Relaxed surfaces of ZrNbGa (P63/mmc)

Miller indices refer to the conventional cell with roughly a = 4.8 Å, c = 5.6 Å. A slab's termination, or an adsorbate's site, needn't be the most stable one. Unless it was free, the lattice is the bulk crystal's, which may come from another functional.

A (11-20) slab (10 Ga, 10 Nb and 10 Zr atoms), relaxed in r2SCAN:
30
Lattice="5.5689 0 0 0 8.2686 0 0 0 24.5477" pbc="T T F"
Ga 1.392 1.553 7.361
Ga 4.177 6.716 7.361
Zr 4.177 1.287 7.525
Zr 1.392 6.982 7.525
Nb 0 4.134 7.653
Nb 2.784 4.134 7.653
Nb 0 0 9.848
Nb 2.784 0 9.848
Zr 1.392 2.727 9.901
Ga 4.177 2.752 9.871
Ga 1.392 5.517 9.871
Zr 4.177 5.542 9.901
Ga 1.392 1.356 12.274
Zr 4.177 1.391 12.274
Nb 0 4.134 12.274
Nb 2.784 4.134 12.274
Zr 1.392 6.877 12.274
Ga 4.177 6.913 12.274
Zr 1.392 2.727 14.647
Zr 4.177 5.542 14.647
Nb 0 0 14.699
Nb 2.784 0 14.699
Ga 4.177 2.752 14.676
Ga 1.392 5.517 14.676
Nb 0 4.134 16.895
Nb 2.784 4.134 16.895
Zr 4.177 1.287 17.023
Zr 1.392 6.982 17.023
Ga 1.392 1.553 17.187
Ga 4.177 6.716 17.187

A (0001) slab (6 Ga, 6 Nb and 6 Zr atoms), relaxed in r2SCAN with the first 6 atoms held:
18
Lattice="4.7739 0 0 -2.3869 4.1343 0 0 0 30.3145" pbc="T T F"
Ga 2.387 1.378 13.069
Zr 0 2.756 13.069
Nb 0 0 14.461
Zr 2.387 1.378 15.853
Ga 0 2.756 15.853
Nb 0 0 17.246
Ga 2.387 1.378 7.535
Zr 0 2.756 7.536
Nb 0 0 8.904
Zr 2.387 1.378 10.294
Ga 0 2.756 10.272
Nb 0 0 11.737
Ga 2.387 1.378 18.586
Zr 0 2.756 18.685
Nb 0 0 20.067
Zr 2.387 1.378 21.297
Ga 0 2.756 21.774
Nb 0 0 22.568

A (21-30) slab (28 Ga, 28 Nb and 28 Zr atoms), relaxed in r2SCAN:
84
Lattice="5.5689 0 0 0 25.2609 0 0 0 25.9383" pbc="T T F"
Nb 3.031 25.091 7.757
Nb 5.322 25.091 7.757
Ga 1.392 22.669 7.972
Ga 4.177 19.396 8.134
Zr 4.177 22.26 8.123
Ga 1.392 9.781 8.167
Zr 4.177 9.798 8.169
Ga 4.177 7.007 8.531
Zr 1.392 7.13 8.646
Zr 1.392 19.951 8.551
Ga 1.392 2.014 9.099
Nb 0.045 4.538 9.244
Nb 2.739 4.538 9.244
Nb 2.829 17.158 9.158
Nb 5.525 17.158 9.158
Ga 1.392 14.636 9.316
Zr 4.177 14.368 9.555
Zr 4.177 1.812 9.717
Zr 1.392 11.847 9.941
Ga 4.177 11.681 10.135
Zr 1.392 24.531 10.082
Ga 4.177 24.294 10.171
Nb 2.792 9.013 10.612
Nb 5.562 9.013 10.612
Nb 0.018 21.688 10.613
Nb 2.767 21.688 10.613
Zr 4.177 19.041 11.042
Ga 1.392 18.96 11.09
Ga 1.392 6.233 11.245
Zr 4.177 6.314 11.229
Zr 1.392 16.227 11.594
Ga 4.177 16.264 11.591
Zr 1.392 3.468 11.687
Ga 4.177 3.623 11.762
Nb 2.799 13.532 12.071
Nb 5.555 13.532 12.071
Nb 2.793 0.876 12.269
Nb 5.56 0.876 12.269
Ga 1.392 10.852 12.573
Zr 4.177 10.809 12.724
Ga 1.392 23.487 12.685
Zr 4.177 23.438 12.762
Zr 1.392 8.136 13.214
Zr 1.392 20.769 13.176
Ga 4.177 20.719 13.254
Ga 4.177 8.094 13.365
Nb 0.009 18.069 13.669
Nb 2.776 18.069 13.669
Nb 0.014 5.413 13.867
Nb 2.77 5.413 13.867
Ga 1.392 15.323 14.176
Ga 1.392 2.682 14.347
Zr 4.177 2.719 14.344
Zr 4.177 15.477 14.252
Zr 1.392 12.632 14.709
Ga 4.177 12.713 14.693
Ga 4.177 25.247 14.848
Zr 1.392 25.166 14.897
Nb 0.007 9.933 15.327
Nb 2.777 9.933 15.327
Nb 2.802 22.519 15.325
Nb 5.551 22.519 15.325
Ga 1.392 7.265 15.804
Ga 1.392 19.913 15.767
Zr 4.177 19.676 15.856
Zr 4.177 7.099 15.998
Zr 1.392 17.134 16.222
Zr 1.392 4.578 16.383
Ga 4.177 4.31 16.623
Nb 2.829 14.408 16.695
Nb 5.524 14.408 16.695
Nb 0.044 1.788 16.78
Nb 2.74 1.788 16.78
Ga 4.177 16.931 16.84
Zr 4.177 11.815 17.292
Ga 1.392 11.939 17.407
Zr 4.177 24.256 17.388
Zr 1.392 9.148 17.769
Ga 4.177 9.164 17.771
Zr 1.392 21.947 17.815
Ga 1.392 24.811 17.805
Ga 4.177 21.538 17.966
Nb 0.247 19.115 18.182
Nb 2.538 19.115 18.182

A (10-10) slab (16 Ga, 16 Nb and 16 Zr atoms), relaxed in r2SCAN:
48
Lattice="5.5689 0 0 0 9.5477 0 0 0 31.5372" pbc="T T F"
Nb 3.025 0 7.803
Nb 5.328 0 7.803
Ga 1.392 2.32 8.73
Ga 1.392 7.228 8.73
Zr 4.177 2.5 8.945
Zr 4.177 7.048 8.945
Zr 1.392 4.774 10.077
Zr 1.392 0 10.228
Ga 4.177 0 10.326
Ga 4.177 4.774 10.393
Nb 2.792 2.413 11.614
Nb 5.561 2.413 11.614
Nb 2.792 7.135 11.614
Nb 5.561 7.135 11.614
Ga 1.392 4.774 12.901
Ga 1.392 0 13.009
Zr 4.177 0 13.037
Zr 4.177 4.774 13.079
Zr 1.392 2.408 14.368
Ga 4.177 2.379 14.412
Zr 1.392 7.14 14.368
Ga 4.177 7.169 14.412
Nb 0 0 15.75
Nb 2.785 0 15.75
Nb 0 4.774 15.788
Nb 2.784 4.774 15.788
Ga 1.392 2.395 17.126
Ga 1.392 7.153 17.126
Zr 4.177 2.366 17.169
Zr 4.177 7.182 17.169
Zr 1.392 0 18.459
Zr 1.392 4.774 18.5
Ga 4.177 4.774 18.528
Ga 4.177 0 18.637
Nb 0.008 2.361 19.923
Nb 2.777 2.361 19.923
Nb 0.008 7.187 19.923
Nb 2.777 7.187 19.923
Ga 1.392 0 21.144
Ga 1.392 4.774 21.211
Zr 4.177 4.774 21.309
Zr 4.177 0 21.46
Zr 1.392 2.274 22.592
Zr 1.392 7.274 22.592
Ga 4.177 2.454 22.807
Ga 4.177 7.093 22.807
Nb 0.241 4.774 23.735
Nb 2.543 4.774 23.735

A (10-12) slab (10 Ga, 10 Nb and 10 Zr atoms), relaxed in r2SCAN:
30
Lattice="4.7739 0 0 0 9.9691 0 0 0 25.0078" pbc="T T F"
Zr 0 4.783 7.549
Ga 2.387 9.605 7.461
Nb 0 1.659 8.001
Ga 2.387 3.436 8.109
Nb 2.387 6.693 8.062
Zr 0 8.525 8.24
Zr 2.387 1.196 9.779
Ga 0 6.23 9.838
Nb 0 3.128 10.098
Nb 2.387 8.087 10.212
Ga 0 0.023 10.57
Zr 2.387 5.023 10.571
Ga 2.387 2.753 12.101
Zr 0 7.732 12.165
Nb 0 4.666 12.504
Nb 2.387 9.651 12.504
Zr 0 1.6 12.843
Ga 2.387 6.58 12.906
Zr 2.387 4.31 14.437
Ga 0 9.309 14.438
Nb 2.387 1.246 14.796
Nb 0 6.204 14.909
Ga 0 3.103 15.17
Zr 2.387 8.136 15.228
Zr 0 0.808 16.768
Nb 2.387 2.639 16.946
Ga 2.387 5.897 16.899
Nb 0 7.673 17.007
Zr 0 4.549 17.459
Ga 2.387 9.697 17.546
